Relaxed point defects in SrAl2Te4 (P4/nbm)

Each is one defect in a periodic cell, named by the atoms that it adds and removes. Nearby atoms may have rearranged, and its site needn't be the most stable one. Unless it was free, the lattice is the bulk crystal's, which may come from another functional.

One Te vacancy (Al16Sr8Te31, charge +2), loosely relaxed in r2SCAN:
55
Lattice="0 0 -13.477 8.3832 8.3832 -6.7385 8.3832 -8.3832 -6.7385" pbc="T T T"
Te 11.907 -0.625 -21.94
Al 11.093 -2.723 -20.754
Sr 10.53 2.293 -20.375
Al 14.632 2.118 -20.234
Te 7.712 -4.762 -18.591
Te 12.047 -3.668 -18.584
Te 13.145 0.672 -18.591
Te 7.723 3.548 -18.515
Te 9.004 7.744 -18.517
Al 6.31 -6.219 -16.882
Al 6.235 2.144 -16.86
Al 14.605 2.071 -16.882
Al 10.444 6.308 -16.841
Al 11.312 -2.929 -16.22
Te 7.715 -7.663 -15.175
Te 4.887 -4.771 -15.191
Te 3.513 -0.639 -15.153
Te 7.661 0.723 -15.174
Te 16.046 0.667 -15.171
Te 13.156 3.493 -15.191
Te 9.015 4.873 -15.155
Te 9.086 -3.591 -15.129
Te 11.977 -0.707 -15.126
Te 4.787 3.6 -15.107
Al 2.058 -2.054 -13.475
Sr 2.001 1.968 -13.48
Al 10.435 6.322 -13.474
Sr 6.41 6.381 -13.48
Sr 10.394 -6.291 -13.384
Sr 6.223 -2.059 -13.449
Al 10.458 -2.075 -13.427
Sr 14.676 -2.014 -13.38
Al 6.255 2.129 -13.441
Sr 10.44 2.163 -13.45
Te 7.654 -4.839 -11.791
Te 3.499 -3.491 -11.803
Te 11.902 -3.519 -11.773
Te 8.994 -0.61 -11.831
Te 4.837 0.661 -11.789
Te 13.219 0.728 -11.786
Te 7.722 3.543 -11.783
Te 11.875 4.886 -11.801
Al 10.427 -2.045 -10.184
Al 6.291 2.088 -10.134
Te 9 -3.536 -8.479
Te 3.468 -0.609 -8.418
Te 4.829 3.555 -8.448
Te 8.987 4.915 -8.423
Te 7.677 0.705 -8.334
Sr 6.095 -2.152 -6.901
Al 6.263 -6.252 -6.754
Al 6.262 2.121 -6.654
Te 0.636 -0.623 -5.042
Te 4.829 0.665 -5.042
Al 2.072 -2.061 -3.365

One Te vacancy (Al16Sr8Te31, charge -2), relaxed in r2SCAN:
55
Lattice="0 0 -13.477 8.3832 8.3832 -6.7385 8.3832 -8.3832 -6.7385" pbc="T T T"
Te 11.948 -0.656 -21.93
Te 13.234 3.531 -21.859
Te 16.096 0.647 -21.848
Sr 10.507 1.952 -20.332
Sr 10.524 -6.09 -20.193
Sr 14.476 -2.143 -20.191
Al 14.667 2.092 -20.176
Al 10.075 -1.687 -20.006
Te 11.761 -3.377 -18.609
Te 7.819 3.423 -18.575
Te 7.718 -4.821 -18.501
Te 13.201 0.668 -18.504
Te 11.916 4.845 -18.545
Al 10.053 -1.681 -17.055
Al 6.371 2.012 -16.879
Al 10.477 6.271 -16.85
Al 6.3 -6.285 -16.804
Al 14.661 2.079 -16.8
Te 3.537 -0.66 -15.15
Te 7.808 0.574 -15.2
Te 4.92 3.463 -15.223
Te 9.045 4.843 -15.153
Te 9.04 -3.597 -15.08
Te 11.971 -0.659 -15.078
Te 13.228 3.53 -15.12
Sr 10.462 -6.239 -13.478
Sr 6.386 -2.152 -13.476
Al 2.109 -2.094 -13.479
Al 10.504 -2.125 -13.518
Sr 14.618 -2.08 -13.479
Al 6.346 2.037 -13.534
Sr 10.529 1.997 -13.477
Al 10.476 6.27 -13.478
Te 11.928 -3.547 -11.78
Te 0.675 -0.664 -11.803
Te 9.077 -0.697 -11.795
Te 4.874 0.652 -11.844
Te 13.266 0.668 -11.758
Te 7.731 3.507 -11.839
Te 9.045 7.705 -11.804
Te 7.716 -4.888 -11.741
Al 6.314 2.066 -10.134
Al 10.494 -2.112 -10.049
Te 9.034 -3.564 -8.456
Te 7.772 0.613 -8.451
Te 7.735 -7.713 -8.369
Te 3.533 -0.68 -8.415
Te 4.881 3.502 -8.432
Te 9.062 4.849 -8.42
Sr 6.432 -2.125 -6.85
Al 6.333 2.053 -6.786
Al 6.291 -6.279 -6.701
Te 3.538 -3.533 -5.068
Te 4.958 0.569 -5.101
Al 2.113 -2.093 -3.374

One Te vacancy (Al16Sr8Te31, charge +1, atomic moments summing to 0.4 μB), relaxed in r2SCAN:
55
Lattice="0 0 -13.477 8.3832 8.3832 -6.7385 8.3832 -8.3832 -6.7385" pbc="T T T"
Te 11.865 -0.572 -21.941
Al 11.144 -2.771 -20.817
Sr 10.521 2.276 -20.387
Sr 10.415 -6.335 -20.234
Sr 14.716 -2.033 -20.235
Al 14.629 2.117 -20.226
Te 7.711 -4.761 -18.582
Te 11.986 -3.607 -18.571
Te 13.143 0.673 -18.583
Te 7.81 3.49 -18.527
Te 9.004 7.749 -18.529
Al 6.312 -6.22 -16.872
Al 6.305 2.076 -16.874
Al 14.604 2.071 -16.874
Al 10.435 6.302 -16.853
Al 11.321 -2.937 -16.171
Te 7.715 -7.667 -15.163
Te 4.885 -4.77 -15.183
Te 3.511 -0.63 -15.151
Te 16.048 0.67 -15.16
Te 13.153 3.494 -15.183
Te 4.804 3.575 -15.212
Te 9.009 4.872 -15.155
Te 9.055 -3.569 -15.087
Te 11.955 -0.673 -15.082
Te 7.706 0.679 -15.127
Al 2.058 -2.053 -13.484
Al 6.239 2.143 -13.482
Al 10.433 6.322 -13.483
Sr 10.425 -6.281 -13.38
Al 10.434 -2.051 -13.41
Sr 6.237 -2.049 -13.446
Sr 14.664 -2.045 -13.379
Sr 10.432 2.148 -13.444
Te 7.653 -4.847 -11.784
Te 3.504 -3.488 -11.815
Te 8.97 -0.588 -11.815
Te 4.823 0.695 -11.798
Te 13.226 0.73 -11.776
Te 7.692 3.553 -11.795
Te 11.874 4.882 -11.814
Te 11.876 -3.492 -11.748
Al 10.393 -2.011 -10.159
Al 6.262 2.118 -10.111
Te 8.948 -3.488 -8.476
Te 3.466 -0.619 -8.435
Te 7.704 0.676 -8.4
Te 4.832 3.547 -8.356
Te 8.995 4.919 -8.44
Sr 6.109 -2.143 -6.911
Al 6.262 -6.249 -6.745
Al 6.319 2.065 -6.659
Te 0.633 -0.622 -5.054
Te 4.892 0.574 -5.055
Al 2.08 -2.052 -3.377

One Te vacancy (Al16Sr8Te31, charge -1, atomic moments summing to 0.4 μB), relaxed in r2SCAN:
55
Lattice="0 0 -13.477 8.3832 8.3832 -6.7385 8.3832 -8.3832 -6.7385" pbc="T T T"
Te 16.091 0.659 -21.87
Te 11.886 -0.673 -21.816
Sr 10.52 2.077 -20.335
Sr 10.515 -6.18 -20.197
Sr 14.562 -2.135 -20.194
Al 10.228 -1.858 -19.897
Te 11.923 -3.545 -18.556
Te 7.795 3.453 -18.556
Te 11.906 4.851 -18.552
Te 7.708 -4.823 -18.52
Te 13.201 0.678 -18.525
Te 9.041 7.721 -18.547
Al 10.29 -1.909 -17.092
Al 6.335 2.046 -16.869
Al 10.463 6.276 -16.857
Al 6.292 -6.282 -16.828
Al 14.658 2.089 -16.827
Te 9.055 -3.541 -15.166
Te 3.534 -0.655 -15.155
Te 11.923 -0.669 -15.163
Te 7.775 0.609 -15.195
Te 4.893 3.486 -15.2
Te 9.035 4.847 -15.159
Te 4.859 -4.837 -15.143
Te 13.216 3.526 -15.143
Al 6.281 -6.283 -13.457
Sr 10.466 -6.24 -13.495
Al 2.1 -2.085 -13.483
Sr 6.359 -2.125 -13.491
Al 10.488 -2.104 -13.519
Sr 14.623 -2.083 -13.496
Sr 10.507 2.026 -13.493
Al 6.326 2.056 -13.517
Al 10.466 6.279 -13.484
Te 7.718 -4.868 -11.765
Te 11.908 -3.523 -11.78
Te 9.069 -0.685 -11.791
Te 4.889 0.638 -11.824
Te 13.249 0.665 -11.779
Te 7.746 3.488 -11.821
Al 6.318 2.062 -10.112
Al 10.474 -2.096 -10.035
Te 7.721 -7.709 -8.396
Te 9.045 -3.513 -8.351
Te 3.515 -0.666 -8.425
Te 7.767 0.619 -8.405
Te 4.88 3.502 -8.416
Te 9.049 4.867 -8.429
Sr 6.311 -2.138 -6.856
Al 6.319 2.067 -6.756
Al 6.284 -6.278 -6.721
Te 3.532 -3.525 -5.074
Te 0.664 -0.657 -5.071
Te 4.93 0.589 -5.085
Al 2.107 -2.081 -3.381

One Al vacancy (Al15Sr8Te32, charge -3), relaxed in r2SCAN:
55
Lattice="0 0 -13.477 8.3832 8.3832 -6.7385 8.3832 -8.3832 -6.7385" pbc="T T T"
Te 13.23 3.519 -21.894
Te 11.926 -0.676 -21.823
Al 10.471 6.278 -20.29
Sr 10.344 2.016 -20.245
Al 14.669 2.096 -20.215
Al 10.482 -2.105 -20.143
Te 7.702 3.51 -18.552
Te 11.903 4.84 -18.605
Te 9.03 7.709 -18.609
Te 7.726 -4.865 -18.537
Te 11.933 -3.557 -18.496
Te 13.248 0.654 -18.537
Te 9.083 -0.702 -18.425
Al 6.286 -6.287 -16.846
Al 10.521 -2.139 -16.772
Al 6.285 2.093 -16.846
Te 3.49 -0.701 -15.267
Te 9.081 4.889 -15.269
Te 7.724 -7.71 -15.153
Te 16.091 0.655 -15.154
Te 9.027 -3.518 -15.086
Te 11.903 -0.647 -15.085
Te 7.702 0.676 -15.137
Te 4.867 3.508 -15.139
Al 10.473 -2.091 -13.405
Sr 6.21 -1.965 -13.449
Sr 2.225 2.018 -13.449
Sr 10.342 2.173 -13.445
Sr 6.364 6.149 -13.447
Al 6.285 2.093 -13.319
Te 4.783 0.593 -11.89
Te 7.781 3.589 -11.876
Te 7.71 -4.849 -11.799
Te 9.019 -0.642 -11.758
Te 13.231 0.673 -11.8
Te 11.875 -3.493 -11.687
Al 2.135 -2.055 -10.181
Al 10.435 6.244 -10.182
Al 6.287 -6.288 -10.108
Al 10.436 -2.055 -10.035
Te 3.55 -0.642 -8.456
Te 9.018 4.826 -8.461
Te 4.863 -4.848 -8.419
Te 9.051 -3.545 -8.35
Te 7.79 0.595 -8.33
Te 4.788 3.595 -8.331
Al 6.287 2.095 -6.899
Al 2.098 -2.094 -6.811
Sr 6.364 -1.961 -6.768
Sr 2.23 2.174 -6.771
Sr 6.208 6.152 -6.768
Al 6.286 -6.286 -6.739
Te 3.544 -3.521 -5.129
Te 0.669 -0.649 -5.13
Te 4.868 0.68 -5.082

One Al vacancy (Al15Sr8Te32, charge -2, atomic moments summing to 0.6 μB), relaxed in r2SCAN:
55
Lattice="0 0 -13.477 8.3832 8.3832 -6.7385 8.3832 -8.3832 -6.7385" pbc="T T T"
Al 14.669 2.095 -23.585
Te 13.23 3.521 -21.892
Te 11.914 -0.666 -21.847
Al 10.468 6.275 -20.267
Al 10.485 -2.107 -20.165
Sr 10.386 2.052 -20.229
Te 9.044 7.72 -18.584
Te 7.725 -4.862 -18.538
Te 11.93 -3.555 -18.51
Te 9.07 -0.691 -18.469
Te 13.247 0.654 -18.542
Te 7.715 3.524 -18.524
Al 10.511 -2.13 -16.8
Al 6.285 2.092 -16.846
Al 14.669 2.095 -16.847
Te 7.724 -7.714 -15.152
Te 3.503 -0.69 -15.221
Te 7.716 0.661 -15.162
Te 16.092 0.655 -15.152
Te 4.853 3.526 -15.167
Te 9.067 4.88 -15.222
Te 9.043 -3.531 -15.114
Te 11.909 -0.662 -15.109
Al 6.287 -6.287 -13.477
Sr 6.245 -2.007 -13.463
Sr 2.183 2.054 -13.464
Sr 10.379 2.138 -13.46
Sr 6.329 6.189 -13.46
Al 10.469 -2.09 -13.427
Al 6.284 2.095 -13.415
Te 4.825 0.633 -11.886
Te 7.738 3.551 -11.876
Te 7.711 -4.847 -11.799
Te 3.531 -3.528 -11.841
Te 9.022 -0.644 -11.772
Te 13.229 0.671 -11.802
Te 11.91 4.85 -11.84
Te 9.045 7.718 -11.843
Te 11.888 -3.502 -11.73
Al 2.124 -2.065 -10.154
Al 10.445 6.254 -10.153
Al 10.447 -2.064 -10.061
Te 4.859 -4.85 -8.416
Te 9.043 -3.531 -8.376
Te 3.55 -0.643 -8.446
Te 9.023 4.827 -8.447
Te 7.746 0.637 -8.334
Te 4.832 3.556 -8.337
Al 2.104 -2.09 -6.789
Sr 6.33 -2.003 -6.755
Sr 2.19 2.139 -6.756
Al 6.288 2.096 -6.806
Sr 6.243 6.193 -6.753
Al 6.285 -6.287 -6.739
Te 4.857 0.664 -5.056

One interstitial Te atom (Al16Sr8Te33, charge -2), relaxed in r2SCAN:
57
Lattice="0 0 -13.477 8.3832 8.3832 -6.7385 8.3832 -8.3832 -6.7385" pbc="T T T"
Al 14.545 2.049 -23.561
Te 11.921 -0.714 -21.915
Te 13.147 3.557 -21.877
Te 15.856 0.623 -21.787
Al 10.363 6.259 -20.262
Al 10.525 -2.156 -20.235
Al 14.508 2.106 -20.162
Sr 10.479 2.175 -20.168
Te 8.604 7.493 -18.847
Te 9.106 -0.704 -18.558
Te 7.611 -4.93 -18.529
Te 11.962 -3.559 -18.546
Te 13.083 0.686 -18.483
Te 7.775 3.554 -18.548
Al 10.491 -2.172 -16.858
Al 14.586 2.133 -16.871
Al 6.385 2.123 -16.845
Te 9.104 5.181 -15.28
Te 9.023 -3.565 -15.171
Te 3.482 -0.672 -15.157
Te 11.876 -0.706 -15.156
Te 7.901 0.682 -15.24
Te 16 0.65 -15.242
Te 13.198 3.557 -15.159
Te 4.933 3.506 -15.142
Sr 14.537 -2.216 -13.65
Al 6.481 2.101 -13.556
Al 10.455 -2.158 -13.479
Sr 6.274 -2.13 -13.476
Al 14.594 2.046 -13.516
Sr 10.499 2.168 -13.544
Sr 6.324 6.253 -13.5
Sr 1.994 1.914 -13.275
Te 5.139 0.618 -11.931
Te 7.666 -4.875 -11.832
Te 11.884 -3.623 -11.834
Te 9.063 -0.71 -11.8
Te 13.127 0.652 -11.828
Te 7.836 3.551 -11.836
Te 3.484 -3.197 -11.695
Te 11.918 4.759 -11.728
Al 6.439 2.043 -10.153
Al 10.491 -2.165 -10.12
Al 2.101 -1.335 -10.123
Te 2.109 1.33 -10.136
Al 10.481 6.254 -10.117
Te 9.049 4.763 -8.5
Te 9.091 -3.617 -8.404
Te 7.849 0.643 -8.402
Te 4.983 3.446 -8.445
Te 3.956 -0.887 -8.114
Sr 2.195 1.908 -6.998
Al 2.208 -2.134 -6.7
Al 6.383 2.043 -6.718
Sr 6.422 -2.211 -6.579
Te 0.71 -0.672 -5.075
Te 4.968 0.647 -5.003

One interstitial Te atom (Al16Sr8Te33, charge -1, atomic moments summing to 0.6 μB), relaxed in r2SCAN:
57
Lattice="0 0 -13.477 8.3832 8.3832 -6.7385 8.3832 -8.3832 -6.7385" pbc="T T T"
Al 14.521 2.058 -23.586
Te 11.922 -0.711 -21.913
Te 15.881 0.609 -21.859
Te 13.157 3.554 -21.879
Al 10.385 6.277 -20.263
Al 10.518 -2.15 -20.232
Al 14.567 2.122 -20.187
Sr 10.48 2.161 -20.175
Te 8.621 7.506 -18.817
Te 7.638 -4.944 -18.524
Te 11.949 -3.572 -18.549
Te 9.102 -0.702 -18.547
Te 13.138 0.686 -18.527
Te 7.76 3.547 -18.55
Al 10.489 -2.176 -16.858
Al 14.608 2.127 -16.875
Al 6.364 2.123 -16.84
Te 9.101 5.146 -15.266
Te 9.027 -3.572 -15.166
Te 3.498 -0.659 -15.155
Te 11.874 -0.703 -15.167
Te 16.019 0.643 -15.24
Te 7.837 0.682 -15.191
Te 4.902 3.516 -15.143
Sr 14.533 -2.21 -13.651
Al 10.457 -2.151 -13.482
Sr 6.284 -2.128 -13.483
Al 14.608 2.037 -13.52
Al 6.414 2.121 -13.528
Sr 10.496 2.158 -13.537
Sr 6.311 6.255 -13.493
Sr 2.019 1.956 -13.368
Te 5.104 0.61 -11.854
Te 7.692 -4.868 -11.829
Te 11.887 -3.614 -11.833
Te 9.057 -0.71 -11.8
Te 13.125 0.648 -11.842
Te 7.823 3.554 -11.835
Te 3.492 -3.232 -11.712
Te 11.928 4.788 -11.74
Al 10.49 -2.159 -10.12
Al 2.105 -1.466 -10.121
Te 2.109 1.294 -10.136
Al 6.463 2.056 -10.126
Al 10.485 6.271 -10.117
Te 4.953 3.432 -8.454
Te 9.044 4.791 -8.49
Te 4.831 -4.832 -8.422
Te 9.081 -3.604 -8.408
Te 7.851 0.643 -8.388
Te 3.952 -0.872 -8.152
Sr 2.186 1.951 -6.892
Al 2.199 -2.114 -6.706
Al 6.366 2.036 -6.716
Sr 6.431 -2.204 -6.583
Te 0.705 -0.661 -5.08
Te 4.951 0.642 -5

One interstitial Al atom (Al17Sr8Te32, charge +3), relaxed in r2SCAN:
57
Lattice="0 0 -13.477 8.3832 8.3832 -6.7385 8.3832 -8.3832 -6.7385" pbc="T T T"
Te 11.966 -0.579 -21.896
Sr 10.443 -6.096 -20.598
Sr 10.467 2.069 -20.293
Al 10.499 -1.995 -20.218
Sr 14.6 -2.118 -20.133
Te 13.388 0.712 -18.656
Te 7.879 -4.874 -18.604
Te 11.887 -3.486 -18.563
Te 7.691 3.555 -18.555
Te 12.007 4.709 -18.624
Te 9.068 -0.569 -18.514
Te 9.043 7.465 -18.482
Al 6.381 -6.231 -16.953
Al 10.481 -2.045 -16.855
Al 6.254 2.121 -16.86
Al 10.482 5.807 -16.852
Te 8.047 -7.574 -15.322
Te 4.972 -4.862 -15.219
Te 9.074 -3.489 -15.15
Te 3.552 -0.638 -15.153
Te 11.893 -0.572 -15.194
Te 4.805 3.637 -15.232
Te 7.569 0.707 -15.052
Te 8.951 4.706 -15.087
Sr 6.364 -2.117 -13.571
Sr 14.535 -2.102 -13.631
Al 6.452 -6.147 -13.488
Al 2.233 -2.184 -13.543
Al 10.462 -1.999 -13.492
Al 6.119 2.231 -13.477
Sr 10.492 2.069 -13.417
Al 10.339 6.199 -13.427
Sr 10.517 -6.1 -13.112
Te 11.942 -3.368 -11.782
Te 9.001 -0.579 -11.811
Te 13.32 0.671 -11.808
Te 7.775 -4.745 -11.739
Te 4.518 0.811 -11.654
Te 7.6 3.517 -11.745
Al 6.322 -6.257 -10.108
Al 10.484 -1.944 -10.116
Al 2.083 0.572 -10.114
Al 6.187 2.145 -10.019
Te 9.021 -3.365 -8.451
Te 3.524 -0.908 -8.484
Te 7.742 -7.731 -8.438
Te 4.885 -4.824 -8.412
Te 7.64 0.667 -8.426
Te 4.7 3.509 -8.362
Te 9.04 4.882 -8.421
Al 6.334 -6.272 -6.766
Al 6.244 2.108 -6.727
Sr 6.427 -2.1 -6.599
Te 3.533 -3.5 -5.073
Te 0.639 -0.638 -5.075
Te 4.834 0.651 -5.055
Al 2.095 -2.06 -3.376

One interstitial Al atom (Al17Sr8Te32, charge +2, atomic moments summing to 0.4 μB), loosely relaxed in r2SCAN:
57
Lattice="0 0 -13.477 8.3832 8.3832 -6.7385 8.3832 -8.3832 -6.7385" pbc="T T T"
Te 11.94 -0.611 -21.895
Sr 10.475 -6.155 -20.488
Sr 10.467 2.079 -20.26
Sr 14.62 -2.096 -20.167
Al 10.494 -2.044 -20.219
Te 7.826 -4.899 -18.554
Te 11.898 -3.523 -18.559
Te 13.307 0.702 -18.594
Te 7.689 3.568 -18.573
Te 11.969 4.773 -18.591
Te 9.064 -0.62 -18.521
Te 9.064 7.613 -18.475
Al 6.318 -6.271 -16.892
Al 10.481 -2.088 -16.853
Al 6.273 2.121 -16.87
Al 10.479 5.992 -16.854
Te 7.837 -7.684 -15.208
Te 4.905 -4.849 -15.196
Te 9.06 -3.521 -15.15
Te 3.556 -0.632 -15.166
Te 11.895 -0.618 -15.184
Te 4.837 3.598 -15.206
Te 7.654 0.7 -15.118
Te 8.988 4.773 -15.119
Sr 14.555 -2.111 -13.595
Al 6.365 -6.205 -13.483
Al 2.202 -2.119 -13.513
Sr 6.34 -2.092 -13.539
Al 10.465 -2.044 -13.488
Al 6.211 2.175 -13.488
Al 10.372 6.264 -13.457
Sr 10.491 2.081 -13.449
Sr 10.484 -6.155 -13.218
Te 7.739 -4.786 -11.763
Te 11.926 -3.439 -11.789
Te 9.02 -0.61 -11.811
Te 4.738 0.701 -11.763
Te 13.271 0.663 -11.808
Te 7.671 3.531 -11.776
Al 6.302 -6.263 -10.1
Al 10.48 -2.004 -10.115
Al 2.086 0.957 -10.111
Al 6.256 2.111 -10.08
Te 3.508 -0.768 -8.493
Te 7.73 -7.729 -8.428
Te 4.886 -4.817 -8.396
Te 9.033 -3.439 -8.441
Te 7.685 0.66 -8.425
Te 4.749 3.483 -8.415
Te 9.042 4.906 -8.403
Al 6.317 -6.286 -6.745
Al 6.26 2.098 -6.749
Sr 6.405 -2.109 -6.638
Te 3.535 -3.475 -5.092
Te 0.637 -0.631 -5.063
Te 4.848 0.655 -5.067
Al 2.097 -2.058 -3.377

Te in place of one Sr atom (Al16Sr7Te33, charge +2), relaxed in r2SCAN:
56
Lattice="0 0 -13.477 8.3832 8.3832 -6.7385 8.3832 -8.3832 -6.7385" pbc="T T T"
Al 14.685 1.944 -23.544
Te 11.897 -0.696 -21.842
Te 16.116 0.592 -21.841
Al 10.482 6.195 -20.256
Al 10.458 -2.134 -20.18
Sr 10.48 2.056 -20.228
Te 10.042 -6.64 -20.121
Te 7.847 -5.045 -18.568
Te 9.058 7.704 -18.564
Te 11.8 -3.666 -18.534
Te 9.031 -0.673 -18.53
Te 13.282 0.675 -18.483
Te 7.76 3.565 -18.545
Al 10.463 -2.131 -16.85
Al 6.298 2.147 -16.835
Te 4.916 -4.857 -15.197
Te 11.913 -0.664 -15.161
Te 4.791 3.506 -15.173
Te 9.091 4.909 -15.198
Te 9.027 -3.522 -15.133
Te 3.355 -0.485 -15.095
Te 7.713 0.68 -15.144
Al 6.312 -6.288 -13.465
Al 10.474 -2.093 -13.464
Sr 6.336 -2.05 -13.47
Al 6.247 2.124 -13.505
Sr 10.423 2.095 -13.452
Sr 6.231 6.219 -13.483
Sr 10.497 -6.263 -13.445
Al 14.527 2.079 -13.437
Te 7.735 -4.805 -11.806
Te 3.585 -3.526 -11.84
Te 11.908 -3.538 -11.79
Te 9.042 -0.678 -11.76
Te 13.182 0.606 -11.771
Te 4.77 0.714 -11.831
Te 7.698 3.543 -11.821
Te 9.002 7.734 -11.831
Al 6.274 -6.145 -10.121
Al 2.265 -2.092 -10.069
Al 10.485 -2.137 -10.076
Al 6.253 2.124 -10.126
Al 10.401 6.344 -10.119
Te 7.702 -7.692 -8.355
Te 4.827 -4.807 -8.371
Te 9.06 -3.622 -8.376
Te 3.586 -0.609 -8.389
Te 7.713 0.686 -8.443
Te 4.835 3.537 -8.417
Te 9.029 4.831 -8.445
Sr 6.312 -2.011 -6.766
Sr 6.195 6.194 -6.755
Al 2.121 -2.058 -6.732
Al 6.299 2.124 -6.742
Te 4.885 0.692 -5.056
Te 3.57 -3.449 -5.012

Te in place of one Sr atom (Al16Sr7Te33, charge -2), relaxed in r2SCAN:
56
Lattice="0 0 -13.477 8.3832 8.3832 -6.7385 8.3832 -8.3832 -6.7385" pbc="T T T"
Al 14.529 2.166 -23.664
Te 15.96 0.657 -21.996
Te 13.124 3.493 -21.887
Te 11.903 -0.808 -21.848
Al 10.368 -2.257 -20.243
Sr 10.481 2.093 -20.223
Al 14.594 2.052 -20.246
Te 7.342 -4.62 -18.581
Te 9.033 -0.648 -18.611
Te 13.197 0.579 -18.571
Te 7.769 3.595 -18.56
Te 11.92 4.843 -18.611
Te 11.798 -3.604 -18.431
Te 10.506 -6.235 -17.933
Al 10.417 -2.011 -16.851
Al 14.634 2.031 -16.872
Al 6.319 2.151 -16.87
Al 10.516 6.217 -16.876
Te 13.153 3.508 -15.254
Te 8.968 -3.427 -15.181
Te 3.602 -0.626 -15.226
Te 11.9 -0.646 -15.169
Te 7.799 0.678 -15.244
Te 9.061 4.832 -15.182
Te 16.061 0.684 -15.145
Te 4.896 3.506 -15.145
Sr 10.488 -6.275 -14.25
Sr 6.325 -2.14 -13.544
Al 10.485 -2.085 -13.48
Al 2.186 -1.953 -13.514
Sr 14.677 -2.041 -13.515
Al 6.343 2.048 -13.529
Sr 10.479 2.094 -13.512
Al 14.61 2.143 -13.532
Sr 6.321 6.234 -13.546
Al 10.472 6.275 -13.49
Te 7.68 -4.935 -11.865
Te 11.889 -3.591 -11.875
Te 13.183 0.646 -11.855
Te 7.773 3.545 -11.856
Te 9.099 -0.657 -11.804
Te 5.224 0.432 -11.839
Te 11.859 4.847 -11.814
Te 0.754 -0.6 -11.73
Al 6.426 2.03 -10.186
Al 10.463 -2.179 -10.129
Te 8.964 -3.579 -8.49
Te 3.589 -0.758 -8.457
Te 5.016 3.551 -8.512
Te 7.83 0.693 -8.412
Te 9.051 4.976 -8.39
Sr 6.237 -2.052 -6.82
Al 6.37 2.139 -6.767
Te 0.691 -0.598 -5.144
Te 4.89 0.743 -5.135
Al 2.111 -2.023 -3.397

Te in place of one Sr atom (Al16Sr7Te33, charge -4), relaxed in r2SCAN:
56
Lattice="0 0 -13.477 8.3832 8.3832 -6.7385 8.3832 -8.3832 -6.7385" pbc="T T T"
Al 14.543 2.157 -23.585
Te 11.885 -0.665 -21.901
Te 16.042 0.7 -21.915
Te 13.13 3.523 -21.844
Al 10.526 -2.201 -20.209
Sr 14.631 -2.125 -20.236
Sr 10.466 2.085 -20.203
Al 14.6 2.092 -20.215
Te 10.314 -6.329 -20.041
Te 9.059 -0.692 -18.563
Te 13.136 0.629 -18.622
Te 7.764 3.563 -18.557
Te 11.896 4.817 -18.562
Te 12.039 -3.42 -18.453
Te 7.51 -4.701 -18.427
Al 10.554 -2.037 -16.85
Al 10.309 6.182 -16.878
Al 14.547 2 -16.84
Al 6.318 2.161 -16.825
Te 9.089 -3.505 -15.161
Te 3.613 -0.758 -15.229
Te 4.867 3.527 -15.162
Te 13.167 3.53 -15.156
Te 11.934 -0.613 -15.107
Te 7.713 0.659 -15.149
Te 8.961 4.738 -15.044
Sr 6.262 -2.102 -13.485
Al 10.49 -2.068 -13.462
Al 2.136 -2.009 -13.472
Sr 14.771 -1.987 -13.481
Al 6.2 2.058 -13.458
Sr 10.439 2.082 -13.467
Al 10.423 6.226 -13.472
Te 9.007 -0.615 -11.875
Te 7.653 -4.895 -11.787
Te 11.887 -3.504 -11.785
Te 0.774 -0.526 -11.802
Te 13.228 0.669 -11.841
Te 7.705 3.496 -11.797
Te 11.876 4.784 -11.841
Te 9.044 7.687 -11.778
Te 4.935 0.558 -11.734
Al 10.343 -2.086 -10.077
Al 6.331 2.01 -10.102
Al 10.532 6.223 -10.097
Te 7.727 -7.634 -8.451
Te 9.125 -3.663 -8.377
Te 3.448 -0.736 -8.417
Te 7.774 0.627 -8.361
Te 4.889 3.496 -8.396
Te 9.041 4.868 -8.388
Sr 6.284 -2.144 -6.785
Al 6.348 -6.218 -6.742
Sr 2.093 2.084 -6.735
Al 6.33 2.096 -6.724
Te 4.879 0.682 -5.069

Te in place of one Sr atom (Al16Sr7Te33, charge +1, atomic moments summing to 0.6 μB), relaxed in r2SCAN:
56
Lattice="0 0 -13.477 8.3832 8.3832 -6.7385 8.3832 -8.3832 -6.7385" pbc="T T T"
Al 14.639 2.017 -23.571
Te 11.882 -0.694 -21.897
Te 16.103 0.626 -21.895
Te 13.21 3.48 -21.918
Al 10.402 -2.142 -20.275
Sr 10.463 2.089 -20.266
Al 14.647 2.055 -20.228
Te 9.009 -0.681 -18.573
Te 13.207 0.61 -18.561
Te 7.725 3.563 -18.558
Te 10.464 -6.294 -18.531
Te 7.735 -4.938 -18.531
Te 11.828 -3.558 -18.531
Al 14.649 2.045 -16.865
Al 6.281 2.132 -16.863
Al 10.394 -2.086 -16.832
Te 8.997 -3.547 -15.157
Te 3.558 -0.654 -15.207
Te 11.863 -0.662 -15.178
Te 16.101 0.61 -15.21
Te 7.683 0.674 -15.159
Te 13.251 3.507 -15.16
Te 4.829 3.566 -15.208
Te 9.071 4.837 -15.181
Sr 10.466 -6.292 -13.459
Al 2.147 -2.064 -13.538
Sr 6.274 -2.142 -13.543
Al 10.431 -2.092 -13.489
Sr 14.621 -2.107 -13.546
Al 14.698 2.025 -13.539
Sr 10.465 2.088 -13.528
Al 6.234 2.152 -13.535
Sr 6.315 6.283 -13.548
Te 7.688 -4.893 -11.819
Te 3.537 -3.525 -11.832
Te 11.87 -3.512 -11.818
Te 8.985 -0.654 -11.822
Te 0.717 -0.65 -11.796
Te 13.235 0.635 -11.837
Te 4.812 0.729 -11.794
Te 7.697 3.545 -11.83
Te 9.061 7.695 -11.82
Al 2.152 -2.119 -10.093
Al 10.421 -2.092 -10.125
Al 6.287 2.159 -10.094
Te 8.985 -3.544 -8.47
Te 3.547 -0.659 -8.416
Te 7.715 0.696 -8.441
Te 4.828 3.556 -8.418
Te 9.048 4.872 -8.423
Sr 6.268 -2.061 -6.805
Al 2.114 -2.113 -6.748
Al 6.283 2.123 -6.749
Te 3.56 -3.551 -5.081
Te 4.861 0.685 -5.082
Al 2.126 -2.108 -3.386
